Relaxed structures from a DFT study of interstitial Li inside the layer in free-standing monolayer 2H-MoTe2

They can include metastable forms and reference structures, such as a clean host or a free molecule. Learned potentials proposed many of the starting structures, and made any amorphous part.

A slab (LiMo36Te72, charge -1), relaxed in r2SCAN+rVV10:
109
Lattice="21.2375 0 0 -10.6187 18.3922 0 0 0 20" pbc="T T F"
Te 0.023 2.153 8.123
Te 6.929 14.215 8.065
Te -6.971 14.265 8.123
Te 7.092 2.047 8.209
Te 10.633 2.043 8.21
Te 14.177 2.025 8.22
Te 17.713 2.029 8.2
Te 3.549 2.078 8.22
Te -1.774 5.112 8.225
Te 1.78 5.146 8.198
Te 5.321 5.124 8.207
Te 8.859 5.115 8.21
Te 12.394 5.108 8.205
Te 15.927 5.104 8.203
Te -3.542 8.169 8.199
Te -0.011 8.176 8.201
Te 3.525 8.173 8.201
Te 7.075 8.177 8.199
Te 10.616 8.194 8.221
Te 14.157 8.171 8.203
Te -5.306 11.229 8.226
Te -1.771 11.224 8.201
Te 1.743 11.22 8.195
Te 5.265 11.206 8.214
Te 8.816 11.26 8.213
Te 12.386 11.255 8.2
Te -3.499 14.289 8.198
Te -0.005 14.287 8.202
Te 3.49 14.277 8.212
Te 5.314 17.324 8.216
Te -8.782 17.406 8.229
Te -5.271 17.355 8.22
Te -1.748 17.367 8.207
Te 1.774 17.36 8.199
Te 10.625 14.339 8.292
Te 8.886 17.356 8.29
Mo 3.593 0.027 9.999
Mo 7.114 0 10.001
Mo 17.674 0.012 9.999
Mo 0.116 0.268 9.999
Mo -1.739 3.046 10
Mo 1.745 3.126 10
Mo 5.33 3.089 10
Mo 8.861 3.069 10.001
Mo 12.401 3.067 10.001
Mo 15.955 3.068 10
Mo 0.011 6.149 10.001
Mo 3.544 6.145 10.001
Mo 7.089 6.144 10.001
Mo 10.629 6.134 10.001
Mo 14.158 6.128 10.001
Mo 17.682 6.139 10.001
Mo -1.778 9.188 10.001
Mo 1.752 9.192 10.002
Mo 5.293 9.165 10.001
Mo 8.819 9.21 10.001
Mo 12.408 9.214 10.001
Mo 15.93 9.172 10.001
Mo -0.009 12.242 10.002
Mo 3.488 12.229 10.002
Mo 10.618 12.226 10
Mo -7.079 12.294 10
Mo -3.515 12.256 10.001
Mo 7.001 12.286 10
Mo 8.477 15.113 9.999
Mo 5.291 15.235 10
Mo -8.556 15.287 9.999
Mo -5.266 15.268 10
Mo -1.753 15.318 10.001
Mo 1.739 15.321 10.002
Li 10.486 16.267 9.997
Mo 0.019 18.387 10.001
Mo 3.54 18.355 10.001
Te 10.625 14.34 11.706
Te 8.887 17.356 11.707
Te 7.092 2.047 11.793
Te 10.633 2.044 11.792
Te 14.178 2.026 11.781
Te 17.713 2.028 11.799
Te 3.549 2.077 11.78
Te -1.774 5.111 11.776
Te 1.78 5.146 11.803
Te 5.321 5.123 11.795
Te 8.859 5.115 11.792
Te 12.394 5.108 11.797
Te 15.927 5.104 11.797
Te -3.543 8.169 11.803
Te -0.011 8.175 11.801
Te 3.525 8.173 11.801
Te 7.076 8.177 11.803
Te 10.616 8.194 11.78
Te 14.156 8.171 11.798
Te -5.307 11.229 11.775
Te -1.772 11.224 11.802
Te 1.743 11.22 11.808
Te 5.266 11.206 11.788
Te 8.816 11.261 11.787
Te 12.386 11.255 11.8
Te -3.5 14.29 11.804
Te -0.005 14.287 11.801
Te 3.491 14.278 11.79
Te 5.315 17.324 11.785
Te -8.782 17.406 11.769
Te -5.272 17.356 11.78
Te -1.748 17.368 11.795
Te 1.774 17.36 11.803
Te 0.023 2.152 11.876
Te 6.931 14.216 11.935
Te -6.972 14.266 11.877

A slab (LiMo36Te72, charge -1, net moment 4 μB), relaxed in r2SCAN+rVV10:
109
Lattice="21.2375 0 0 -10.6187 18.3922 0 0 0 20" pbc="T T F"
Te -0.021 2.187 8.089
Te 17.702 2.157 8.137
Te -6.969 14.245 8.086
Te 6.953 14.196 8.063
Te 7.073 2.039 8.216
Te 10.632 2.041 8.213
Te 14.187 2.043 8.223
Te 3.521 2.062 8.209
Te 1.771 5.14 8.212
Te 5.31 5.111 8.203
Te 8.852 5.101 8.204
Te 12.39 5.108 8.201
Te 15.916 5.149 8.202
Te -1.782 5.166 8.216
Te -3.54 8.198 8.193
Te -0.009 8.196 8.198
Te 3.524 8.172 8.197
Te 7.072 8.158 8.199
Te 10.621 8.174 8.22
Te 14.16 8.18 8.194
Te -5.295 11.228 8.215
Te -1.77 11.245 8.196
Te 1.747 11.229 8.193
Te 5.277 11.205 8.227
Te 8.833 11.218 8.201
Te 12.406 11.235 8.205
Te -3.515 14.308 8.212
Te -0.001 14.303 8.208
Te 3.492 14.277 8.189
Te -5.305 17.361 8.21
Te -1.758 17.374 8.199
Te 1.778 17.368 8.194
Te 10.621 14.287 8.275
Te 5.346 17.33 8.274
Te -8.873 17.378 8.289
Te 8.783 17.367 8.323
Mo 3.581 0.034 10.001
Mo 17.644 0.25 10.001
Mo -0.021 0.372 10.002
Mo -1.761 3.114 10
Mo 1.726 3.09 10
Mo 5.293 3.078 10
Mo 8.852 3.063 9.999
Mo 12.403 3.075 9.999
Mo 15.964 3.122 10
Mo 3.546 6.145 9.999
Mo 7.083 6.123 9.999
Mo 10.621 6.118 9.999
Mo -3.56 6.181 9.999
Mo 0 6.172 9.999
Mo 14.144 6.153 9.999
Mo -1.776 9.212 9.999
Mo 1.757 9.199 9.999
Mo 5.292 9.151 9.999
Mo 8.825 9.186 9.999
Mo 12.416 9.199 10
Mo 15.931 9.183 9.999
Mo 7.064 12.25 10
Mo 10.618 12.181 10
Mo -7.054 12.288 10
Mo -3.522 12.26 9.999
Mo -0.008 12.25 9.999
Mo 3.483 12.251 9.999
Mo 8.527 15.047 10.001
Mo -8.545 15.152 10.002
Mo 5.296 15.159 10
Mo -5.314 15.293 10
Mo -1.756 15.339 9.999
Mo 1.761 15.331 9.999
Li 10.576 16.34 10.002
Mo -3.529 18.374 10
Mo 0.009 18.381 9.999
Mo 3.52 18.375 10
Te 10.621 14.286 11.727
Te 5.345 17.33 11.727
Te -8.872 17.378 11.715
Te 8.782 17.366 11.68
Te 7.074 2.039 11.783
Te 10.632 2.041 11.786
Te 14.186 2.043 11.776
Te 3.521 2.063 11.792
Te 1.771 5.14 11.788
Te 5.31 5.112 11.795
Te 8.852 5.101 11.794
Te 12.39 5.109 11.797
Te 15.915 5.15 11.797
Te -1.782 5.167 11.784
Te -3.539 8.199 11.806
Te -0.009 8.196 11.8
Te 3.524 8.172 11.801
Te 7.072 8.158 11.799
Te 10.621 8.174 11.778
Te 14.16 8.18 11.804
Te -5.295 11.227 11.784
Te -1.77 11.244 11.802
Te 1.747 11.229 11.804
Te 5.277 11.205 11.771
Te 8.833 11.218 11.798
Te 12.406 11.235 11.795
Te -3.514 14.308 11.788
Te -0.001 14.302 11.79
Te 3.491 14.277 11.81
Te -5.304 17.361 11.791
Te -1.758 17.374 11.8
Te 1.778 17.368 11.805
Te -0.021 2.189 11.913
Te 17.701 2.158 11.864
Te -6.967 14.244 11.915
Te 6.952 14.195 11.937

A slab (LiMo36Te72, charge -1, net moment 2 μB), relaxed in HSE06:
109
Lattice="21.0747 0 0 -10.5374 18.2512 0 0 0 20" pbc="T T F"
Te -0.007 2.178 8.092
Te -6.898 14.122 8.096
Te 6.892 14.127 8.092
Te 3.501 2.045 8.215
Te 7.011 2.021 8.227
Te 10.53 2.032 8.213
Te 14.048 2.029 8.226
Te 17.563 2.053 8.215
Te -1.767 5.107 8.22
Te 1.767 5.103 8.22
Te 5.272 5.078 8.207
Te 8.78 5.071 8.213
Te 12.287 5.074 8.213
Te 15.797 5.083 8.208
Te -3.503 8.117 8.205
Te 0.004 8.122 8.205
Te 3.507 8.115 8.205
Te 7.02 8.105 8.207
Te 10.537 8.127 8.226
Te 14.054 8.111 8.21
Te -5.234 11.129 8.217
Te -1.738 11.143 8.205
Te 1.749 11.146 8.205
Te 5.245 11.128 8.22
Te 8.761 11.155 8.215
Te 12.32 11.163 8.219
Te -3.474 14.178 8.218
Te 0.001 14.185 8.205
Te 3.475 14.187 8.221
Te -5.264 17.209 8.219
Te -1.753 17.234 8.21
Te 1.741 17.238 8.208
Te 5.248 17.225 8.215
Te 10.529 14.198 8.302
Te -8.787 17.243 8.301
Te 8.769 17.244 8.29
Mo 3.559 0.036 10
Mo 10.533 0.003 10
Mo 17.495 0.039 10
Mo -0.019 0.372 10
Mo 8.777 3.045 10
Mo 12.284 3.047 10
Mo -1.733 3.075 10
Mo 1.719 3.074 10
Mo 5.252 3.066 10
Mo 15.812 3.067 10
Mo 0.002 6.114 10
Mo 3.529 6.104 10
Mo 7.024 6.084 10
Mo 10.533 6.086 10
Mo 14.045 6.086 10
Mo 17.545 6.106 10
Mo -5.253 9.104 10
Mo -1.745 9.125 10
Mo 1.754 9.127 10
Mo 5.26 9.101 10
Mo 8.753 9.128 10
Mo 12.318 9.132 10
Mo -3.474 12.145 10
Mo 10.53 12.109 10
Mo -6.958 12.181 10
Mo 0.006 12.159 10
Mo 3.487 12.151 10
Mo 6.979 12.185 10
Mo -8.469 15.029 10
Mo 8.449 15.041 10
Mo -5.247 15.145 10
Mo -1.729 15.207 10
Mo 1.729 15.214 10
Mo 5.252 15.174 10
Li 10.545 16.219 9.998
Mo -3.505 18.227 10
Mo 3.494 18.234 10
Te 10.53 14.198 11.698
Te -8.787 17.242 11.698
Te 8.77 17.244 11.71
Te 3.501 2.045 11.785
Te 7.011 2.021 11.773
Te 10.53 2.032 11.787
Te 14.048 2.029 11.774
Te 17.563 2.053 11.785
Te -1.767 5.107 11.779
Te 1.767 5.103 11.779
Te 5.272 5.078 11.793
Te 8.779 5.071 11.787
Te 12.287 5.074 11.786
Te 15.798 5.083 11.792
Te -3.503 8.117 11.794
Te 0.004 8.122 11.795
Te 3.507 8.115 11.795
Te 7.02 8.105 11.793
Te 10.537 8.127 11.774
Te 14.054 8.111 11.79
Te -5.234 11.129 11.782
Te -1.738 11.143 11.795
Te 1.749 11.146 11.795
Te 5.245 11.128 11.78
Te 8.761 11.155 11.785
Te 12.32 11.163 11.78
Te -3.474 14.178 11.782
Te 0.001 14.185 11.795
Te 3.475 14.187 11.779
Te -5.264 17.209 11.78
Te -1.753 17.234 11.79
Te 1.741 17.238 11.792
Te 5.248 17.225 11.785
Te -0.007 2.178 11.908
Te -6.898 14.122 11.903
Te 6.892 14.127 11.908

A slab (LiMo36Te72, charge -1, net moment 4 μB), relaxed in HSE06:
109
Lattice="21.0747 0 0 -10.5374 18.2512 0 0 0 20" pbc="T T F"
Te -0.02 2.174 8.096
Te 17.567 2.151 8.139
Te -6.912 14.13 8.093
Te 6.897 14.076 8.071
Te 3.496 2.046 8.214
Te 7.021 2.02 8.224
Te 10.553 2.021 8.222
Te 14.081 2.024 8.232
Te -1.766 5.13 8.222
Te 1.76 5.1 8.218
Te 5.272 5.071 8.21
Te 8.787 5.057 8.21
Te 12.297 5.066 8.207
Te 15.794 5.113 8.209
Te -3.511 8.135 8.2
Te -0.007 8.132 8.207
Te 3.498 8.105 8.203
Te 7.018 8.089 8.206
Te 10.542 8.106 8.23
Te 14.054 8.114 8.201
Te -5.252 11.138 8.223
Te 1.733 11.139 8.199
Te 5.235 11.113 8.237
Te 8.766 11.123 8.206
Te 12.314 11.143 8.211
Te -1.755 11.156 8.203
Te -3.485 14.195 8.218
Te 0.002 14.19 8.218
Te 3.463 14.161 8.193
Te -5.261 17.224 8.218
Te -1.743 17.237 8.205
Te 1.764 17.232 8.198
Te 10.539 14.168 8.287
Te -8.801 17.244 8.296
Te 5.305 17.19 8.288
Te 8.712 17.236 8.333
Mo 3.561 0.036 10
Mo 17.507 0.267 10
Mo -0.018 0.372 10
Mo 8.785 3.036 9.999
Mo 12.311 3.05 10
Mo -1.746 3.098 10
Mo 1.718 3.069 10
Mo 5.253 3.054 9.999
Mo 15.844 3.103 10
Mo -3.531 6.135 10
Mo 0.003 6.125 10
Mo 3.521 6.096 9.999
Mo 7.032 6.07 9.999
Mo 10.542 6.064 9.999
Mo 14.035 6.104 10
Mo -1.762 9.141 10
Mo 1.747 9.127 9.999
Mo 5.252 9.073 9.999
Mo 8.756 9.11 10
Mo 12.326 9.125 10
Mo 15.81 9.109 10
Mo 7.013 12.144 10
Mo 10.537 12.071 10
Mo -6.997 12.186 10
Mo -3.492 12.163 10
Mo -0.007 12.151 10
Mo 3.451 12.152 10
Mo 8.45 14.93 10
Mo -8.476 15.032 10
Mo 5.25 15.024 10
Mo -5.268 15.171 10
Mo -1.742 15.22 10
Mo 1.751 15.214 10
Li 10.492 16.212 9.999
Mo -3.498 18.229 10
Mo 0.01 18.234 10
Mo 3.486 18.229 10
Te 10.538 14.168 11.714
Te -8.801 17.244 11.704
Te 5.305 17.19 11.712
Te 8.712 17.236 11.668
Te 3.497 2.047 11.785
Te 7.021 2.02 11.775
Te 10.553 2.021 11.777
Te 14.081 2.024 11.767
Te -1.766 5.131 11.778
Te 1.76 5.1 11.781
Te 5.272 5.071 11.788
Te 8.787 5.057 11.788
Te 12.297 5.066 11.792
Te 15.794 5.113 11.79
Te -3.511 8.135 11.8
Te -0.007 8.132 11.792
Te 3.498 8.105 11.796
Te 7.018 8.089 11.793
Te 10.542 8.105 11.769
Te 14.054 8.114 11.799
Te -5.252 11.138 11.777
Te 1.733 11.139 11.8
Te 5.235 11.113 11.762
Te 8.766 11.122 11.793
Te 12.314 11.143 11.788
Te -1.755 11.156 11.797
Te -3.485 14.195 11.781
Te 0.002 14.19 11.781
Te 3.462 14.161 11.806
Te -5.261 17.224 11.782
Te -1.743 17.237 11.794
Te 1.764 17.232 11.801
Te -0.019 2.175 11.904
Te 17.567 2.151 11.861
Te -6.911 14.13 11.907
Te 6.897 14.075 11.929

A slab (LiMo36Te72, charge -1), relaxed in HSE06:
109
Lattice="21.0747 0 0 -10.5374 18.2512 0 0 0 20" pbc="T T F"
Te -0.006 2.173 8.092
Te -6.894 14.12 8.096
Te 6.896 14.129 8.092
Te 3.503 2.04 8.216
Te 7.013 2.019 8.227
Te 10.532 2.031 8.213
Te 14.049 2.028 8.226
Te 17.563 2.052 8.215
Te -1.766 5.103 8.221
Te 1.769 5.098 8.222
Te 5.274 5.076 8.207
Te 8.782 5.07 8.213
Te 12.289 5.074 8.213
Te 15.799 5.082 8.208
Te -3.5 8.114 8.205
Te 0.006 8.119 8.205
Te 3.51 8.113 8.205
Te 7.022 8.104 8.207
Te 10.539 8.127 8.227
Te 14.057 8.11 8.209
Te -5.231 11.127 8.218
Te -1.735 11.141 8.205
Te 1.753 11.144 8.206
Te 5.25 11.129 8.221
Te 8.765 11.156 8.216
Te 12.326 11.161 8.218
Te -3.47 14.177 8.218
Te 0.003 14.183 8.205
Te 3.478 14.187 8.221
Te -5.259 17.207 8.217
Te -1.751 17.232 8.209
Te 1.742 17.237 8.208
Te 5.248 17.225 8.215
Te 10.533 14.196 8.302
Te -8.783 17.239 8.302
Te 8.768 17.245 8.29
Mo 3.566 0.03 10
Mo 10.534 0.003 10
Mo 17.493 0.039 10
Mo -0.013 0.368 10
Mo 8.779 3.043 10
Mo 12.285 3.047 10
Mo -1.733 3.07 10
Mo 1.72 3.065 10
Mo 5.254 3.064 10
Mo 15.813 3.067 10
Mo 0.004 6.11 10
Mo 3.532 6.102 10
Mo 7.026 6.083 10
Mo 10.535 6.085 10
Mo 14.047 6.085 10
Mo 17.547 6.104 10
Mo -5.249 9.101 10
Mo -1.742 9.123 10
Mo 1.757 9.125 10
Mo 5.263 9.1 10
Mo 8.755 9.127 10
Mo 12.322 9.131 10
Mo -3.471 12.143 10
Mo 10.538 12.107 10
Mo -6.955 12.179 10
Mo 0.009 12.157 10
Mo 3.491 12.151 10
Mo 6.985 12.188 10
Mo -8.463 15.024 10
Mo 8.456 15.037 10
Mo -5.244 15.146 10
Mo -1.725 15.205 10
Mo 1.731 15.212 10
Mo 5.255 15.176 10
Li 10.556 16.213 10.001
Mo -3.503 18.225 10
Mo 3.495 18.233 10
Te 10.533 14.196 11.699
Te -8.783 17.239 11.698
Te 8.768 17.245 11.71
Te 3.503 2.04 11.784
Te 7.013 2.019 11.773
Te 10.532 2.031 11.787
Te 14.049 2.029 11.774
Te 17.563 2.052 11.785
Te -1.766 5.103 11.779
Te 1.769 5.098 11.778
Te 5.274 5.076 11.793
Te 8.782 5.07 11.786
Te 12.289 5.074 11.786
Te 15.799 5.082 11.792
Te -3.5 8.114 11.795
Te 0.006 8.119 11.794
Te 3.51 8.113 11.794
Te 7.022 8.104 11.793
Te 10.539 8.127 11.773
Te 14.057 8.11 11.79
Te -5.231 11.126 11.782
Te -1.735 11.141 11.795
Te 1.753 11.144 11.794
Te 5.25 11.128 11.779
Te 8.766 11.156 11.784
Te 12.326 11.161 11.782
Te -3.47 14.177 11.782
Te 0.003 14.183 11.795
Te 3.478 14.187 11.779
Te -5.259 17.207 11.783
Te -1.751 17.232 11.79
Te 1.742 17.237 11.792
Te 5.248 17.225 11.786
Te -0.006 2.173 11.908
Te -6.894 14.12 11.905
Te 6.895 14.129 11.908

A slab (LiMo36Te72, charge -2, net moment 1 μB), relaxed in r2SCAN+rVV10:
109
Lattice="21.2375 0 0 -10.6187 18.3922 0 0 0 20" pbc="T T F"
Te -0.001 2.194 8.088
Te -6.952 14.232 8.088
Te 6.952 14.233 8.072
Te 7.066 2.037 8.216
Te 10.619 2.043 8.211
Te 14.171 2.033 8.221
Te 3.517 2.069 8.222
Te 17.711 2.054 8.206
Te -1.778 5.142 8.219
Te 5.309 5.121 8.206
Te 8.847 5.112 8.211
Te 12.386 5.109 8.208
Te 15.925 5.114 8.204
Te 1.774 5.158 8.206
Te -3.534 8.179 8.198
Te -0.004 8.191 8.198
Te 3.528 8.185 8.2
Te 7.073 8.179 8.202
Te 10.615 8.194 8.221
Te 14.16 8.171 8.204
Te -5.286 11.219 8.22
Te -1.758 11.23 8.198
Te 1.753 11.232 8.196
Te 5.276 11.219 8.213
Te 12.403 11.249 8.205
Te 8.823 11.262 8.217
Te -3.496 14.286 8.206
Te 0.002 14.292 8.199
Te 3.504 14.289 8.213
Te -5.301 17.339 8.223
Te 5.314 17.34 8.217
Te -1.762 17.366 8.207
Te 1.769 17.365 8.203
Te 10.631 14.33 8.3
Te -8.838 17.38 8.274
Te 8.873 17.37 8.3
Mo 3.575 0.023 10
Mo 17.665 0.034 10
Mo 0.045 0.365 10
Mo -1.736 3.092 10
Mo 1.708 3.132 10
Mo 5.303 3.089 10
Mo 8.844 3.064 10
Mo 12.39 3.067 10
Mo 15.944 3.082 10
Mo 7.078 6.141 10
Mo 10.62 6.134 10
Mo 14.155 6.13 10
Mo 0.004 6.173 10
Mo 3.545 6.16 10
Mo 17.68 6.155 10
Mo -1.767 9.199 10
Mo 1.758 9.203 10
Mo 5.293 9.178 10
Mo 8.822 9.207 10
Mo 12.41 9.205 10
Mo 15.939 9.171 10
Mo -3.501 12.245 10
Mo -0.001 12.25 10
Mo 3.499 12.239 10
Mo 10.63 12.22 10
Mo -7.041 12.281 10
Mo 7.007 12.297 10
Mo 8.513 15.135 10
Mo -8.509 15.188 10
Mo -5.284 15.24 10
Mo 5.303 15.25 10
Mo -1.743 15.319 10.001
Mo 1.743 15.324 10
Li 10.586 16.331 9.999
Mo -3.525 18.377 10
Mo 0.006 18.388 10
Mo 3.534 18.365 10
Te 10.631 14.33 11.699
Te -8.838 17.38 11.725
Te 8.874 17.37 11.7
Te 7.066 2.037 11.785
Te 10.619 2.043 11.79
Te 14.171 2.033 11.78
Te 3.517 2.069 11.779
Te 17.711 2.054 11.795
Te -1.778 5.142 11.781
Te 5.309 5.121 11.795
Te 8.847 5.112 11.79
Te 12.386 5.109 11.793
Te 15.925 5.114 11.797
Te 1.774 5.158 11.795
Te -3.534 8.179 11.803
Te -0.004 8.191 11.803
Te 3.528 8.185 11.801
Te 7.073 8.179 11.798
Te 10.615 8.194 11.78
Te 14.159 8.171 11.797
Te -5.286 11.219 11.781
Te -1.758 11.23 11.803
Te 1.754 11.232 11.805
Te 5.277 11.219 11.787
Te 12.403 11.249 11.795
Te 8.824 11.262 11.784
Te -3.497 14.286 11.795
Te 0.002 14.292 11.801
Te 3.504 14.289 11.787
Te -5.301 17.339 11.778
Te 5.314 17.34 11.784
Te -1.762 17.366 11.794
Te 1.769 17.365 11.798
Te -0.002 2.193 11.912
Te -6.953 14.232 11.913
Te 6.952 14.234 11.928

A slab (LiMo36Te72, charge -2, net moment 1 μB), relaxed in r2SCAN+rVV10:
109
Lattice="21.2375 0 0 -10.6187 18.3922 0 0 0 20" pbc="T T F"
Te -1.77 5.295 8.107
Te -8.687 17.261 8.138
Te 5.149 17.268 8.101
Te 7.093 2.029 8.212
Te 10.626 2.039 8.204
Te 14.174 2.019 8.212
Te 0.035 2.198 8.222
Te 5.3 5.11 8.22
Te 8.85 5.105 8.212
Te 12.401 5.101 8.218
Te 15.953 5.099 8.211
Te 1.776 5.219 8.165
Te -3.546 8.217 8.206
Te 0.013 8.238 8.204
Te 3.55 8.203 8.197
Te 7.083 8.172 8.206
Te 10.621 8.174 8.209
Te 14.162 8.171 8.207
Te -5.289 11.234 8.192
Te 1.758 11.243 8.189
Te 5.289 11.218 8.194
Te 8.842 11.248 8.223
Te 12.401 11.238 8.213
Te -1.762 11.25 8.194
Te -7.015 14.261 8.189
Te -3.508 14.283 8.206
Te -0.007 14.287 8.192
Te 3.488 14.254 8.203
Te 6.993 14.253 8.178
Te 10.636 14.314 8.224
Te -5.214 17.325 8.162
Te 1.732 17.348 8.207
Te 8.774 17.25 8.238
Te -1.747 17.35 8.196
Te 3.546 2.01 8.252
Te 17.776 1.983 8.294
Li 1.086 0.436 10
Mo 19.712 0.858 10.002
Mo 12.402 3.042 10
Mo 5.334 3.059 10
Mo 8.867 3.058 10
Mo 15.932 3.056 10
Mo 1.847 3.268 10
Mo -1.72 3.457 10
Mo 7.08 6.136 10
Mo 10.623 6.129 10
Mo 14.184 6.127 10
Mo -3.524 6.179 10
Mo -0.017 6.212 10
Mo 3.527 6.19 10
Mo -5.312 9.21 10
Mo -1.764 9.232 9.999
Mo 1.786 9.232 9.999
Mo 5.311 9.198 10
Mo 8.847 9.19 10
Mo 12.395 9.185 10
Mo -7.028 12.23 10
Mo -3.521 12.242 10
Mo 3.514 12.222 9.999
Mo 7.018 12.242 10
Mo 0.001 12.259 9.999
Mo 10.632 12.257 10
Mo -8.747 15.226 10
Mo 8.749 15.16 10
Mo -5.254 15.31 10
Mo -1.743 15.31 10
Mo 1.738 15.296 9.999
Mo 5.219 15.3 10
Mo 6.766 18.122 10.001
Mo -6.897 18.289 10
Mo 3.508 18.346 10
Mo -3.487 18.356 10
Mo -0.007 18.387 10
Te 3.546 2.009 11.748
Te 17.775 1.984 11.708
Te 7.093 2.029 11.789
Te 10.626 2.039 11.797
Te 14.175 2.02 11.788
Te 0.035 2.201 11.778
Te 5.3 5.11 11.781
Te 8.85 5.105 11.789
Te 12.401 5.101 11.782
Te 15.953 5.099 11.788
Te 1.776 5.22 11.834
Te -3.546 8.217 11.793
Te 0.013 8.238 11.795
Te 3.55 8.204 11.803
Te 7.083 8.172 11.794
Te 10.621 8.175 11.792
Te 14.162 8.17 11.793
Te -5.289 11.233 11.808
Te 1.758 11.243 11.809
Te 5.289 11.218 11.805
Te 8.842 11.248 11.777
Te 12.401 11.238 11.787
Te -1.762 11.25 11.805
Te -7.015 14.261 11.811
Te -3.509 14.283 11.794
Te -0.007 14.287 11.807
Te 3.487 14.254 11.796
Te 6.992 14.253 11.821
Te 10.636 14.314 11.776
Te 8.772 17.248 11.762
Te -5.215 17.325 11.838
Te -1.747 17.35 11.804
Te 1.732 17.347 11.793
Te -1.77 5.295 11.892
Te -8.688 17.262 11.861
Te 5.148 17.268 11.899

A slab (LiMo36Te72, charge -2, net moment 3 μB), relaxed in r2SCAN+rVV10:
109
Lattice="21.2375 0 0 -10.6187 18.3922 0 0 0 20" pbc="T T F"
Te -1.77 5.287 8.107
Te 6.951 14.236 8.135
Te -8.657 17.263 8.135
Te 5.139 17.264 8.102
Te 7.1 2.029 8.212
Te 10.627 2.042 8.205
Te 14.172 2.019 8.211
Te 0.036 2.183 8.225
Te 5.304 5.111 8.222
Te 8.853 5.11 8.209
Te 12.399 5.105 8.217
Te 15.95 5.102 8.213
Te 1.775 5.213 8.167
Te -3.545 8.212 8.206
Te 0.014 8.233 8.206
Te 3.55 8.198 8.194
Te 7.086 8.174 8.204
Te 10.62 8.186 8.214
Te 14.157 8.176 8.204
Te -5.287 11.23 8.201
Te -1.759 11.244 8.192
Te 1.759 11.236 8.189
Te 5.289 11.212 8.203
Te 8.843 11.26 8.215
Te 12.395 11.258 8.21
Te -6.971 14.246 8.152
Te -3.49 14.279 8.202
Te -0.003 14.28 8.192
Te 3.477 14.252 8.203
Te 8.756 17.245 8.237
Te -5.196 17.32 8.169
Te -1.739 17.349 8.192
Te 1.729 17.347 8.205
Te 3.556 2.01 8.251
Te 17.77 1.984 8.293
Te 10.632 14.381 8.28
Li 1.078 0.406 10.001
Mo 19.703 0.846 10
Mo 12.403 3.046 10
Mo 5.341 3.058 10
Mo 8.868 3.065 10
Mo 15.926 3.057 10
Mo 1.853 3.26 10
Mo -1.719 3.449 10
Mo 7.087 6.14 10
Mo 10.623 6.134 10
Mo 14.179 6.134 10
Mo -3.521 6.175 10
Mo -0.02 6.207 10
Mo 3.526 6.189 10
Mo -5.313 9.201 10
Mo -1.765 9.229 10
Mo 1.79 9.226 10
Mo 5.31 9.186 10
Mo 8.84 9.207 10
Mo 12.399 9.203 10
Mo -7.033 12.243 10
Mo -3.509 12.242 10
Mo 3.509 12.223 10
Mo 0.002 12.251 10
Mo 7.027 12.252 10
Mo 10.622 12.258 10
Mo -8.628 15.231 10
Mo 8.619 15.155 10
Mo -5.234 15.29 10
Mo -1.733 15.309 10
Mo 1.734 15.297 10
Mo 5.215 15.287 10
Mo 6.753 18.122 10
Mo -6.881 18.294 10
Mo 3.501 18.343 10
Mo -3.47 18.355 10
Mo -0.005 18.387 10
Te 3.556 2.01 11.749
Te 17.77 1.984 11.707
Te 10.632 14.381 11.72
Te 7.1 2.029 11.788
Te 10.627 2.042 11.795
Te 14.172 2.019 11.788
Te 0.036 2.183 11.775
Te 5.304 5.111 11.778
Te 8.853 5.11 11.791
Te 12.399 5.105 11.782
Te 15.95 5.102 11.786
Te 1.775 5.213 11.832
Te -3.545 8.212 11.793
Te 0.013 8.233 11.794
Te 3.549 8.198 11.806
Te 7.086 8.174 11.796
Te 10.62 8.186 11.786
Te 14.157 8.176 11.795
Te -5.287 11.23 11.799
Te -1.759 11.244 11.807
Te 1.758 11.236 11.81
Te 5.289 11.212 11.797
Te 8.843 11.26 11.785
Te 12.395 11.257 11.789
Te -6.97 14.246 11.847
Te -3.49 14.279 11.797
Te -0.004 14.28 11.808
Te 3.477 14.252 11.797
Te 8.756 17.245 11.763
Te -5.196 17.319 11.831
Te -1.739 17.349 11.807
Te 1.729 17.347 11.795
Te -1.77 5.287 11.893
Te 6.951 14.236 11.865
Te -8.657 17.262 11.865
Te 5.139 17.264 11.898
